Relaxed structures from a DFT study of Te on Si's site at the antiphase boundary on (110) in SiC (F-43m)

They can include metastable forms and reference structures, such as a clean host or a free molecule. Learned potentials proposed many of the starting structures, and made any amorphous part.

A guest at one site (C176Si175Te), relaxed in r2SCAN:
352
Lattice="6.1609 -8.7129 0 6.1609 8.7129 0 0 0 34.0665" pbc="T T T"
Si 4.617 -6.295 0.643
Si 7.704 -6.295 0.643
C 6.161 7.865 0.644
C 6.161 -5.209 0.66
Si 1.539 -1.939 0.651
Si 4.62 -1.943 0.657
Si 7.702 -1.943 0.657
Si 10.783 -1.939 0.651
C 3.079 -0.853 0.666
C 6.161 -0.855 0.668
C 9.242 -0.853 0.666
Si 4.621 2.41 0.661
Si 7.7 2.409 0.661
C 3.083 3.504 0.662
C 6.161 3.5 0.669
C 9.238 3.504 0.662
Si 6.161 -8.449 2.161
Si 3.071 -4.107 2.198
Si 6.161 -4.107 2.198
Si 9.25 -4.107 2.198
C 4.617 -3.028 2.19
C 7.704 -3.028 2.19
Si 3.083 0.238 2.209
Si 6.161 0.233 2.216
Si 9.238 0.238 2.209
C 1.546 1.334 2.179
C 4.622 1.323 2.198
C 7.7 1.323 2.198
C 10.776 1.334 2.179
Si 6.161 4.592 2.212
C 4.625 5.687 2.183
C 7.697 5.687 2.183
Si 4.595 -6.243 3.671
Si 7.727 -6.243 3.671
C 6.161 -5.2 3.747
Si 1.559 -1.969 3.726
Si 4.623 -1.955 3.734
Si 7.699 -1.955 3.734
Si 10.762 -1.969 3.726
Si 4.627 2.416 3.73
Si 7.695 2.416 3.73
C 3.103 3.531 3.748
C 9.218 3.531 3.748
C 6.161 7.821 3.654
C 3.08 -0.859 3.767
C 6.161 -0.864 3.77
C 9.242 -0.859 3.767
C 6.161 3.504 3.766
C 4.618 -3.048 5.248
C 7.704 -3.048 5.248
C 4.64 1.322 5.246
C 7.681 1.322 5.246
C 1.694 1.448 5.183
C 10.628 1.448 5.183
Si 3.071 -4.119 5.334
Si 6.161 -4.127 5.322
Si 9.25 -4.119 5.334
Si 3.13 0.237 5.317
Si 6.161 0.226 5.33
Si 9.191 0.237 5.317
Si 6.161 4.585 5.333
C 4.635 5.678 5.254
C 7.686 5.678 5.254
Te 6.161 -8.459 5.442
Si 4.589 -6.314 6.806
Si 7.732 -6.314 6.806
Si 4.612 -1.982 6.784
Si 7.709 -1.982 6.784
Si 4.627 2.379 6.79
Si 7.695 2.379 6.79
C 6.161 -5.25 6.897
Si 1.603 -2.067 6.853
Si 10.718 -2.067 6.853
C 3.067 -0.865 6.896
C 6.161 -0.89 6.911
C 9.254 -0.865 6.896
C 3.093 3.485 6.922
C 6.161 3.472 6.912
C 9.228 3.485 6.922
C 6.161 7.343 7.429
C 6.161 -4.568 8.394
C 3.081 -0.218 8.399
C 6.161 -0.21 8.4
C 9.241 -0.218 8.399
C 3.062 4.104 8.438
C 6.161 4.142 8.405
C 9.259 4.104 8.438
Si 4.612 -3.481 8.536
Si 7.709 -3.481 8.536
Si 1.527 0.851 8.526
Si 4.617 0.881 8.532
Si 7.704 0.881 8.532
Si 10.795 0.851 8.526
C 6.161 8.424 8.506
Si 4.59 5.2 8.569
Si 7.732 5.2 8.569
Si 6.161 -5.688 9.979
Si 3.078 -1.33 9.985
Si 6.161 -1.32 9.982
Si 9.243 -1.33 9.985
Si 3.065 3.007 9.993
Si 6.161 3.03 9.984
Si 9.256 3.007 9.993
C 4.623 -2.403 10.057
C 7.699 -2.403 10.057
C 1.525 1.93 10.057
C 4.619 1.948 10.061
C 7.702 1.948 10.061
C 10.797 1.93 10.057
C 4.615 6.3 10.079
C 7.706 6.3 10.079
Si 6.161 7.362 10.055
C 6.161 -4.587 11.531
C 3.08 -0.229 11.535
C 6.161 -0.228 11.536
C 9.242 -0.229 11.535
C 3.074 4.12 11.538
C 6.161 4.124 11.538
C 9.248 4.12 11.538
Si 4.622 -3.499 11.569
Si 7.7 -3.499 11.569
Si 1.532 0.848 11.579
Si 10.79 0.848 11.579
Si 4.62 0.858 11.573
Si 7.702 0.858 11.573
Si 4.615 5.207 11.581
Si 7.706 5.207 11.581
C 6.161 8.469 11.584
Si 6.161 -5.678 13.085
C 4.621 -2.408 13.102
C 7.701 -2.408 13.102
Si 3.08 -1.322 13.087
Si 6.161 -1.32 13.086
Si 9.242 -1.322 13.087
C 1.539 1.947 13.105
C 4.619 1.948 13.105
C 7.702 1.948 13.105
C 10.783 1.947 13.105
Si 3.077 3.034 13.09
Si 6.161 3.034 13.089
Si 9.244 3.034 13.09
C 4.618 6.299 13.114
C 7.704 6.299 13.114
Si 6.161 7.383 13.115
C 6.161 -4.582 14.628
Si 4.621 -3.493 14.636
Si 7.701 -3.493 14.636
C 3.08 -0.226 14.63
C 6.161 -0.226 14.629
C 9.242 -0.226 14.63
Si 1.539 0.862 14.64
Si 4.62 0.863 14.637
Si 7.702 0.863 14.637
Si 10.783 0.862 14.64
C 3.079 4.129 14.633
C 6.161 4.129 14.633
C 9.243 4.129 14.633
Si 4.619 5.216 14.643
Si 7.703 5.216 14.643
C 6.161 8.484 14.647
Si 6.161 -5.669 16.172
C 4.621 -2.401 16.172
C 7.701 -2.401 16.172
Si 3.08 -1.313 16.173
Si 6.161 -1.313 16.172
Si 9.242 -1.313 16.173
C 1.54 1.955 16.174
C 4.62 1.955 16.173
C 7.701 1.955 16.173
C 10.782 1.955 16.174
Si 3.079 3.043 16.174
Si 6.161 3.042 16.174
Si 9.242 3.043 16.174
C 4.62 6.31 16.177
C 7.701 6.31 16.177
Si 6.161 7.398 16.182
C 6.161 -4.575 17.715
Si 4.621 -3.486 17.708
Si 7.701 -3.486 17.708
C 3.08 -0.219 17.716
C 6.161 -0.219 17.715
C 9.241 -0.219 17.716
Si 1.54 0.87 17.71
Si 4.62 0.87 17.709
Si 7.701 0.87 17.709
Si 10.782 0.87 17.71
C 3.08 4.137 17.717
C 6.161 4.137 17.717
C 9.242 4.137 17.717
Si 4.62 5.226 17.711
Si 7.701 5.226 17.711
C 6.161 8.494 17.722
C 4.62 -2.394 19.241
C 7.701 -2.394 19.241
C 1.54 1.963 19.242
C 4.62 1.962 19.241
C 7.701 1.962 19.241
C 10.782 1.963 19.242
C 4.621 6.319 19.243
C 7.701 6.319 19.243
Si 6.161 -5.663 19.257
Si 3.08 -1.307 19.258
Si 6.161 -1.306 19.257
Si 9.241 -1.307 19.258
Si 3.08 3.05 19.258
Si 6.161 3.049 19.258
Si 9.241 3.05 19.258
Si 6.161 7.406 19.261
C 6.161 -4.565 20.808
Si 4.62 -3.479 20.772
Si 7.701 -3.479 20.772
C 3.08 -0.209 20.809
C 6.161 -0.209 20.808
C 9.241 -0.209 20.809
Si 1.54 0.877 20.773
Si 4.62 0.877 20.773
Si 7.701 0.877 20.773
Si 10.782 0.877 20.773
C 3.08 4.147 20.809
C 6.161 4.147 20.809
C 9.241 4.147 20.809
Si 4.62 5.233 20.774
Si 7.701 5.233 20.774
C 6.161 8.504 20.811
C 4.62 -2.383 22.284
C 7.701 -2.383 22.284
C 1.54 1.973 22.284
C 4.62 1.973 22.285
C 7.701 1.973 22.285
C 10.781 1.973 22.284
C 4.621 6.329 22.285
C 7.701 6.329 22.285
Si 6.161 -5.658 22.358
Si 3.08 -1.302 22.359
Si 6.161 -1.302 22.358
Si 9.241 -1.302 22.359
Si 3.08 3.054 22.359
Si 6.161 3.054 22.359
Si 9.241 3.054 22.359
Si 6.161 7.411 22.36
Si 4.62 -3.461 23.807
Si 7.701 -3.461 23.807
Si 1.54 0.895 23.807
Si 4.62 0.895 23.808
Si 7.701 0.895 23.808
Si 10.781 0.895 23.807
Si 4.621 5.251 23.808
Si 7.701 5.251 23.808
C 6.161 -4.554 23.937
C 3.08 -0.198 23.938
C 6.161 -0.198 23.938
C 9.241 -0.198 23.938
C 3.08 4.159 23.938
C 6.161 4.158 23.938
C 9.241 4.159 23.938
C 6.161 8.515 23.938
C 6.161 -5.237 25.423
C 3.08 -0.881 25.424
C 6.161 -0.881 25.424
C 9.241 -0.881 25.424
C 3.08 3.475 25.424
C 6.161 3.475 25.424
C 9.241 3.475 25.424
C 6.161 7.832 25.423
Si 4.62 -6.331 25.551
Si 7.701 -6.331 25.551
Si 1.54 -1.975 25.552
Si 4.62 -1.974 25.551
Si 7.701 -1.974 25.551
Si 10.781 -1.975 25.552
Si 4.62 2.382 25.552
Si 7.701 2.382 25.552
Si 6.161 -8.49 26.999
Si 3.08 -4.134 27
Si 6.161 -4.133 27
Si 9.241 -4.134 27
Si 3.08 0.223 27
Si 6.161 0.223 27.001
Si 9.241 0.223 27
Si 6.161 4.579 27.001
C 4.62 -3.052 27.077
C 7.701 -3.052 27.077
C 1.54 1.304 27.076
C 4.62 1.304 27.078
C 7.701 1.304 27.078
C 10.781 1.304 27.076
C 4.621 5.66 27.077
C 7.701 5.66 27.077
Si 4.62 -6.312 28.584
Si 7.701 -6.312 28.584
C 6.161 -5.226 28.551
Si 1.54 -1.957 28.586
Si 4.62 -1.956 28.586
Si 7.701 -1.956 28.586
Si 10.782 -1.957 28.586
C 3.08 -0.87 28.553
C 6.161 -0.87 28.554
C 9.241 -0.87 28.553
Si 4.62 2.4 28.587
Si 7.701 2.4 28.587
C 3.08 3.486 28.552
C 6.161 3.486 28.554
C 9.241 3.486 28.552
C 6.161 7.843 28.55
Si 6.161 -8.485 30.096
Si 3.08 -4.129 30.1
Si 6.161 -4.128 30.1
Si 9.242 -4.129 30.1
C 4.62 -3.042 30.12
C 7.701 -3.042 30.12
Si 3.08 0.227 30.101
Si 6.161 0.227 30.103
Si 9.241 0.227 30.101
C 1.54 1.315 30.117
C 4.62 1.314 30.121
C 7.701 1.314 30.121
C 10.781 1.315 30.117
Si 6.161 4.583 30.102
C 4.621 5.671 30.12
C 7.701 5.671 30.119
Si 4.62 -6.304 31.645
Si 7.702 -6.304 31.645
C 6.161 -5.216 31.643
Si 1.54 -1.95 31.649
Si 10.782 -1.95 31.649
C 3.08 -0.861 31.646
C 6.161 -0.861 31.648
C 9.242 -0.861 31.646
C 3.081 3.496 31.645
C 6.161 3.495 31.648
C 9.24 3.496 31.645
C 6.161 7.852 31.638
Si 4.62 -1.95 31.651
Si 7.701 -1.95 31.651
Si 4.621 2.406 31.652
Si 7.701 2.406 31.652
Si 6.161 -8.475 33.171
Si 3.079 -4.122 33.185
Si 6.161 -4.121 33.183
Si 9.243 -4.122 33.185
C 4.619 -3.034 33.189
C 7.702 -3.034 33.189
Si 3.081 0.234 33.186
Si 6.161 0.232 33.19
Si 9.241 0.234 33.186
C 1.541 1.323 33.181
C 4.621 1.321 33.191
C 7.701 1.321 33.191
C 10.781 1.323 33.181
Si 6.161 4.588 33.189
C 4.622 5.679 33.188
C 7.699 5.679 33.188

A guest at one site (C176Si175Te), relaxed in r2SCAN:
352
Lattice="6.1609 -8.7129 0 6.1609 8.7129 0 0 0 34.0665" pbc="T T T"
Si 7.699 -6.306 0.586
Si 4.622 -1.971 0.646
Si 10.777 -1.971 0.646
Si 4.611 -6.326 0.656
C 6.158 -5.234 0.671
Si 1.539 -1.978 0.656
Si 7.7 -1.964 0.655
C 3.082 -0.889 0.652
C 6.159 -0.879 0.671
C 9.24 -0.879 0.671
Si 4.627 2.387 0.656
Si 7.699 2.387 0.663
C 3.08 3.478 0.671
C 6.16 3.48 0.674
C 9.239 3.48 0.674
C 6.156 7.824 0.652
C 1.539 1.202 2.05
Si 6.11 -8.546 2.192
Si 3.071 -4.139 2.213
Si 6.138 -4.092 2.171
Si 9.261 -4.092 2.171
C 7.699 -3.053 2.202
C 4.604 -3.04 2.194
Si 3.128 0.167 2.192
Si 6.169 0.21 2.215
Si 9.23 0.21 2.215
C 4.621 1.301 2.199
C 7.699 1.302 2.202
C 10.777 1.301 2.199
Si 6.167 4.574 2.213
C 4.634 5.673 2.194
C 7.699 5.663 2.2
Si 4.552 -6.346 3.739
Te 7.699 -6.347 3.727
Si 1.539 -1.975 3.737
Si 4.621 -1.966 3.738
Si 7.699 -1.964 3.738
Si 10.777 -1.966 3.738
Si 4.686 2.367 3.739
Si 7.699 2.385 3.737
C 6.026 -5.142 3.778
C 3.075 -0.873 3.775
C 6.159 -0.878 3.774
C 9.24 -0.878 3.774
C 6.175 3.486 3.774
C 9.224 3.486 3.774
C 3.212 3.571 3.778
C 6.163 7.84 3.775
Si 3.071 -4.135 5.334
C 7.699 -3.057 5.255
C 4.604 -3.042 5.26
Si 6.168 0.216 5.332
Si 9.231 0.216 5.332
C 4.62 1.299 5.258
C 7.699 1.3 5.253
C 10.779 1.299 5.258
Si 6.167 4.578 5.334
C 4.634 5.671 5.26
C 7.699 5.66 5.255
Si 6.111 -8.539 5.359
Si 6.138 -4.087 5.381
Si 9.261 -4.087 5.381
Si 3.127 0.174 5.359
C 1.539 1.212 5.414
Si 4.612 -6.338 6.792
Si 1.539 -1.992 6.793
Si 4.624 -1.985 6.801
Si 7.699 -1.977 6.794
Si 10.775 -1.985 6.801
Si 4.627 2.375 6.792
Si 7.699 2.374 6.785
Si 7.699 -6.313 6.867
C 6.153 -5.234 6.919
C 3.082 -0.898 6.934
C 6.159 -0.883 6.913
C 9.24 -0.883 6.913
C 3.085 3.479 6.919
C 6.161 3.474 6.911
C 9.238 3.474 6.911
C 6.156 7.815 6.934
C 6.161 -4.558 8.415
C 3.08 -0.204 8.41
C 6.16 -0.202 8.403
C 9.24 -0.202 8.403
C 3.077 4.155 8.415
C 6.159 4.152 8.403
C 9.24 4.152 8.403
C 6.158 8.509 8.41
Si 4.619 -3.467 8.542
Si 7.7 -3.458 8.542
Si 4.62 0.893 8.538
Si 7.7 0.895 8.533
Si 10.779 0.893 8.538
Si 4.62 5.246 8.542
Si 7.7 5.245 8.537
Si 1.539 0.88 8.565
Si 6.158 -5.665 9.994
Si 3.079 -1.308 9.992
Si 6.159 -1.304 9.986
Si 9.24 -1.304 9.986
Si 3.08 3.048 9.994
Si 6.16 3.05 9.985
Si 9.239 3.05 9.985
Si 6.159 7.404 9.992
C 4.62 -2.385 10.061
C 7.7 -2.383 10.062
C 1.539 1.969 10.072
C 4.619 1.97 10.06
C 7.7 1.971 10.058
C 10.78 1.97 10.06
C 4.619 6.328 10.061
C 7.7 6.326 10.059
C 6.16 -4.564 11.537
C 3.079 -0.209 11.538
C 6.159 -0.208 11.535
C 9.24 -0.208 11.535
C 3.079 4.149 11.537
C 6.159 4.148 11.534
C 9.24 4.148 11.534
C 6.159 8.504 11.538
Si 4.619 -3.477 11.574
Si 7.7 -3.476 11.574
Si 1.539 0.877 11.583
Si 4.62 0.879 11.574
Si 7.7 0.88 11.572
Si 10.78 0.879 11.574
Si 4.619 5.236 11.574
Si 7.7 5.235 11.573
Si 6.159 -5.658 13.09
C 4.62 -2.389 13.104
C 7.7 -2.388 13.104
Si 3.079 -1.303 13.09
Si 6.16 -1.301 13.087
Si 9.24 -1.301 13.087
C 1.539 1.968 13.108
C 4.619 1.968 13.104
C 7.7 1.968 13.103
C 10.78 1.968 13.104
Si 3.079 3.055 13.09
Si 6.16 3.055 13.087
Si 9.24 3.055 13.087
C 4.619 6.324 13.104
C 7.7 6.324 13.104
Si 6.159 7.41 13.09
C 6.16 -4.565 14.63
Si 4.619 -3.476 14.638
Si 7.7 -3.476 14.637
C 3.079 -0.209 14.63
C 6.16 -0.209 14.629
C 9.24 -0.209 14.629
Si 1.539 0.88 14.64
Si 4.619 0.88 14.637
Si 7.7 0.881 14.636
Si 10.78 0.88 14.637
C 3.079 4.148 14.63
C 6.159 4.147 14.629
C 9.24 4.147 14.629
Si 4.619 5.237 14.638
Si 7.7 5.236 14.637
C 6.16 8.504 14.63
Si 6.16 -5.655 16.173
C 4.619 -2.387 16.172
C 7.7 -2.387 16.172
Si 3.079 -1.299 16.173
Si 6.16 -1.299 16.172
Si 9.24 -1.299 16.172
C 1.539 1.969 16.174
C 4.619 1.969 16.172
C 7.7 1.969 16.172
C 10.78 1.969 16.172
Si 3.079 3.057 16.173
Si 6.16 3.057 16.172
Si 9.24 3.057 16.172
C 4.619 6.326 16.172
C 7.7 6.325 16.172
Si 6.16 7.414 16.173
C 6.16 -4.564 17.715
Si 4.62 -3.475 17.708
Si 7.7 -3.475 17.708
C 3.079 -0.208 17.715
C 6.16 -0.208 17.714
C 9.24 -0.208 17.714
Si 1.539 0.881 17.709
Si 4.619 0.881 17.708
Si 7.7 0.882 17.708
Si 10.781 0.881 17.708
C 3.079 4.149 17.715
C 6.16 4.149 17.714
C 9.24 4.149 17.714
Si 4.619 5.238 17.708
Si 7.7 5.238 17.708
C 6.16 8.505 17.715
C 4.62 -2.386 19.24
C 7.7 -2.386 19.24
C 1.539 1.97 19.241
C 4.62 1.97 19.24
C 7.7 1.97 19.24
C 10.781 1.97 19.24
C 4.62 6.327 19.24
C 7.7 6.327 19.24
Si 6.16 -5.655 19.257
Si 3.079 -1.299 19.257
Si 6.16 -1.299 19.257
Si 9.24 -1.299 19.257
Si 3.079 3.058 19.257
Si 6.16 3.058 19.257
Si 9.24 3.058 19.257
Si 6.16 7.414 19.257
C 6.16 -4.561 20.808
Si 4.62 -3.475 20.772
Si 7.7 -3.474 20.772
C 3.079 -0.205 20.808
C 6.16 -0.205 20.808
C 9.24 -0.205 20.808
Si 1.539 0.882 20.772
Si 4.62 0.882 20.772
Si 7.7 0.882 20.772
Si 10.781 0.882 20.772
C 3.079 4.152 20.808
C 6.16 4.152 20.808
C 9.24 4.152 20.808
Si 4.62 5.238 20.772
Si 7.7 5.238 20.772
C 6.16 8.508 20.808
C 4.62 -2.382 22.284
C 7.7 -2.382 22.284
C 1.539 1.974 22.283
C 4.62 1.974 22.284
C 7.7 1.974 22.284
C 10.781 1.974 22.284
C 4.62 6.331 22.284
C 7.7 6.331 22.284
Si 6.16 -5.657 22.358
Si 3.079 -1.301 22.358
Si 6.16 -1.301 22.359
Si 9.24 -1.301 22.359
Si 3.079 3.056 22.358
Si 6.16 3.056 22.359
Si 9.24 3.056 22.359
Si 6.16 7.412 22.358
Si 4.62 -3.463 23.807
Si 7.7 -3.463 23.807
Si 1.539 0.893 23.806
Si 4.619 0.893 23.807
Si 7.7 0.893 23.808
Si 10.78 0.893 23.807
Si 4.619 5.25 23.807
Si 7.7 5.25 23.807
C 6.16 -4.556 23.937
C 3.079 -0.2 23.937
C 6.16 -0.2 23.937
C 9.24 -0.2 23.937
C 3.079 4.157 23.937
C 6.16 4.156 23.937
C 9.24 4.156 23.937
C 6.16 8.513 23.937
C 6.16 -5.243 25.422
C 3.079 -0.887 25.422
C 6.16 -0.887 25.423
C 9.24 -0.887 25.423
C 3.079 3.47 25.422
C 6.16 3.469 25.423
C 9.24 3.469 25.423
C 6.16 7.826 25.422
Si 7.7 -6.336 25.55
Si 4.619 -6.337 25.552
Si 1.539 -1.981 25.552
Si 4.619 -1.98 25.552
Si 7.7 -1.98 25.552
Si 10.78 -1.98 25.552
Si 4.619 2.376 25.552
Si 7.7 2.376 25.553
Si 6.159 -8.499 27
Si 3.079 -4.143 27.001
Si 6.159 -4.142 27
Si 9.24 -4.142 27
Si 3.079 0.214 27
Si 6.16 0.214 27.001
Si 9.24 0.214 27.002
Si 6.16 4.57 27.001
C 4.619 -3.062 27.075
C 7.7 -3.061 27.076
C 1.539 1.295 27.072
C 4.619 1.295 27.076
C 7.7 1.295 27.077
C 10.78 1.295 27.076
C 4.619 5.651 27.075
C 7.7 5.651 27.076
Si 4.619 -6.325 28.587
Si 7.7 -6.325 28.581
C 6.16 -5.239 28.551
Si 1.539 -1.97 28.587
Si 4.619 -1.969 28.586
Si 7.7 -1.968 28.587
Si 10.78 -1.969 28.586
C 3.079 -0.883 28.55
C 6.159 -0.882 28.553
C 9.24 -0.882 28.553
Si 4.619 2.387 28.587
Si 7.7 2.387 28.588
C 3.079 3.474 28.551
C 6.159 3.474 28.553
C 9.24 3.474 28.553
C 6.159 7.83 28.55
Si 6.159 -8.502 30.099
Si 3.079 -4.145 30.103
Si 6.159 -4.143 30.099
Si 9.24 -4.143 30.099
C 4.619 -3.058 30.119
C 7.7 -3.057 30.12
Si 3.08 0.211 30.099
Si 6.16 0.212 30.103
Si 9.24 0.212 30.103
C 1.539 1.297 30.11
C 4.619 1.299 30.12
C 7.7 1.299 30.122
C 10.78 1.299 30.12
Si 6.16 4.568 30.103
C 4.619 5.655 30.119
C 7.7 5.655 30.12
Si 7.7 -6.324 31.631
C 6.16 -5.237 31.644
Si 4.62 -1.969 31.649
Si 10.779 -1.969 31.649
C 3.079 -0.881 31.644
C 6.159 -0.879 31.649
C 9.24 -0.879 31.649
C 3.079 3.476 31.644
C 6.159 3.476 31.648
C 9.24 3.476 31.648
C 6.159 7.832 31.643
Si 4.618 -6.325 31.651
Si 1.539 -1.971 31.651
Si 7.7 -1.967 31.65
Si 4.62 2.388 31.651
Si 7.7 2.387 31.653
Si 6.154 -8.501 33.177
Si 3.078 -4.147 33.189
Si 6.158 -4.14 33.178
Si 9.241 -4.14 33.178
C 4.62 -3.06 33.187
C 7.7 -3.056 33.191
Si 3.084 0.212 33.177
Si 6.161 0.214 33.189
Si 9.238 0.214 33.189
C 1.539 1.296 33.164
C 4.619 1.301 33.191
C 7.7 1.301 33.194
C 10.78 1.301 33.191
Si 6.16 4.566 33.189
C 4.618 5.653 33.187
C 7.7 5.653 33.19
